Relaxed structures from a DFT study of the reaction Mo((CH3)3CN)2(N(CH3)2)2* → Mo(CH3C(CH2)(CH3)N)((CH3)3CN)(N(CH3)2)2* + H* on Mo(110) precovered with 9.1 NH per nm²

They can include metastable forms and reference structures, such as a clean host or a free molecule. Learned potentials proposed many of the starting structures, and made any amorphous part.

A slab (H16Mo100N16), relaxed in rev-vdW-DF2 with the first 50 atoms held:
132
Lattice="13.6343 0 0 -4.5448 12.8545 0 0 0 27.5" pbc="T T F"
Mo 0 0 6
Mo 2.727 0 6
Mo 5.454 0 6
Mo 8.181 0 6
Mo 10.907 0 6
Mo -0.909 2.571 6
Mo 1.818 2.571 6
Mo 4.545 2.571 6
Mo 7.272 2.571 6
Mo 9.998 2.571 6
Mo -1.818 5.142 6
Mo 0.909 5.142 6
Mo 3.636 5.142 6
Mo 6.363 5.142 6
Mo 9.089 5.142 6
Mo -2.727 7.713 6
Mo 0 7.713 6
Mo 2.727 7.713 6
Mo 5.454 7.713 6
Mo 8.181 7.713 6
Mo -3.636 10.284 6
Mo -0.909 10.284 6
Mo 1.818 10.284 6
Mo 4.545 10.284 6
Mo 7.272 10.284 6
Mo 0.909 1.286 8.226
Mo 3.636 1.286 8.226
Mo 6.363 1.286 8.226
Mo 9.089 1.286 8.226
Mo 11.816 1.286 8.226
Mo 0 3.856 8.226
Mo 2.727 3.856 8.226
Mo 5.454 3.856 8.226
Mo 8.181 3.856 8.226
Mo 10.907 3.856 8.226
Mo -0.909 6.427 8.226
Mo 1.818 6.427 8.226
Mo 4.545 6.427 8.226
Mo 7.272 6.427 8.226
Mo 9.999 6.427 8.226
Mo -1.818 8.998 8.226
Mo 0.909 8.998 8.226
Mo 3.636 8.998 8.226
Mo 6.363 8.998 8.226
Mo 9.089 8.998 8.226
Mo -2.727 11.569 8.226
Mo 0 11.569 8.226
Mo 2.727 11.569 8.226
Mo 5.454 11.569 8.226
Mo 8.181 11.569 8.226
Mo -0.887 2.544 10.43
Mo 10.025 2.547 10.437
Mo 7.321 2.582 10.4
Mo -1.805 5.13 10.45
Mo 9.129 5.164 10.436
Mo -0.938 10.254 10.423
Mo 1.823 10.282 10.437
Mo 4.547 10.297 10.434
Mo 7.281 10.301 10.436
Mo 10 10.268 10.427
Mo 0.906 12.809 10.394
Mo 9.092 12.825 10.439
Mo 10.897 0.001 10.452
Mo 1.857 2.527 10.504
Mo 4.59 2.534 10.486
Mo 0.943 5.121 10.463
Mo 3.683 5.11 10.483
Mo 6.4 5.131 10.478
Mo -2.729 7.718 10.451
Mo 0.001 7.705 10.452
Mo 2.746 7.712 10.473
Mo 5.469 7.728 10.488
Mo 8.189 7.737 10.49
Mo -1.81 12.816 10.498
Mo 3.643 12.842 10.451
Mo 8.138 11.595 12.549
Mo 6.587 1.197 12.566
Mo 11.862 1.326 12.577
Mo 8.457 3.847 12.643
Mo 2.679 11.527 12.643
Mo 5.377 11.572 12.557
Mo 3.898 1.167 12.749
Mo 9.191 1.317 12.691
Mo 0.978 1.374 12.705
Mo 11.12 3.826 12.665
Mo 0.135 3.914 12.683
Mo 7.319 6.349 12.743
Mo -0.867 6.423 12.731
Mo 1.887 6.362 12.747
Mo 10.062 6.414 12.742
Mo 0.794 8.887 12.675
Mo 3.489 8.956 12.703
Mo 6.198 8.984 12.707
Mo 8.938 9.008 12.705
Mo -0.008 11.337 12.661
Mo -2.776 11.63 12.7
Mo 5.715 3.718 12.79
Mo 2.928 3.78 12.773
Mo 4.606 6.315 12.755
Mo -1.956 8.99 12.768
N 0.963 12.784 13.836
N 2.288 0.387 13.908
N 7.393 2.562 13.9
N 4.827 8.065 13.942
N 7.544 8.099 13.935
N 4.248 2.816 14.003
N 1.39 2.958 13.957
N 3.184 5.44 14.003
N 5.936 5.404 14.004
N 8.674 5.425 13.961
N 11.376 5.418 13.955
N 0.447 5.506 13.966
N -0.598 8.069 13.971
N 2.123 8.075 13.966
N 10.249 8.112 13.986
N -1.487 10.654 13.956
H 2.369 0.331 14.93
H 7.385 2.542 14.927
H 1.006 12.816 14.862
H 4.268 2.808 15.031
H 1.463 2.933 14.98
H 0.514 5.419 14.986
H 3.233 5.416 15.029
H 5.981 5.402 15.03
H 8.718 5.358 14.984
H 11.441 5.387 14.978
H -0.477 8.009 14.987
H 2.183 7.999 14.987
H 4.885 7.979 14.963
H 7.616 8.011 14.955
H 10.257 8.048 15.011
H -1.419 10.636 14.98
